Relaxed crystal structures

LaCu6Si2 (P4/mmm), relaxed in r2SCAN:
{"group": "P4/mmm", "cell": {"a": 4.147, "c": 7.644}, "sites": [["La", "1a", 0, 0, 0], ["Cu", "1b", 0, 0, 0.5], ["Cu", "1d", 0.5, 0.5, 0.5], ["Cu", "4i", 0, 0.5, 0.3186], ["Si", "2h", 0.5, 0.5, 0.1623]]}

La3Cu4Si4 (Immm), relaxed in r2SCAN:
{"group": "Immm", "cell": {"a": 4.189, "b": 4.272, "c": 23.859}, "sites": [["La", "2a", 0, 0, 0], ["La", "4j", 0.5, 0, 0.1527], ["Cu", "4i", 0, 0, 0.2498], ["Cu", "4j", 0.5, 0, 0.4025], ["Si", "4i", 0, 0, 0.4492], ["Si", "4j", 0.5, 0, 0.3025]]}

La3Cu4Si4 (Immm), relaxed in r2SCAN:
{"group": "Immm", "cell": {"a": 14.359, "b": 6.711, "c": 4.366}, "sites": [["La", "2d", 0.5, 0, 0.5], ["La", "4e", 0.1366, 0, 0], ["Cu", "8n", 0.3389, 0.1824, 0], ["Si", "4f", 0.2145, 0.5, 0], ["Si", "4h", 0, 0.1775, 0.5]]}

LuCu2Si2 (I4/mmm), relaxed in r2SCAN:
{"group": "I4/mmm", "cell": {"a": 3.889, "c": 9.936}, "sites": [["Lu", "2a", 0, 0, 0], ["Cu", "4d", 0, 0.5, 0.25], ["Si", "4e", 0, 0, 0.3837]]}

DyCuSi (P63/mmc), relaxed in r2SCAN:
{"group": "P6_3/mmc", "cell": {"a": 4.105, "c": 7.566}, "sites": [["Dy", "2a", 0, 0, 0], ["Cu", "2c", "1/3", "2/3", 0.25], ["Si", "2d", "1/3", "2/3", 0.75]]}

CeCu4Si3 (P4/mmm), relaxed in r2SCAN:
{"group": "P4/mmm", "cell": {"a": 4.027, "c": 7.561}, "sites": [["Ce", "1a", 0, 0, 0], ["Cu", "4i", 0, 0.5, 0.3285], ["Si", "1b", 0, 0, 0.5], ["Si", "2h", 0.5, 0.5, 0.156]]}

DyCu2Si2 (I4/mmm), relaxed in r2SCAN:
{"group": "I4/mmm", "cell": {"a": 3.954, "c": 9.901}, "sites": [["Dy", "2a", 0, 0, 0], ["Cu", "4d", 0, 0.5, 0.25], ["Si", "4e", 0, 0, 0.3817]]}
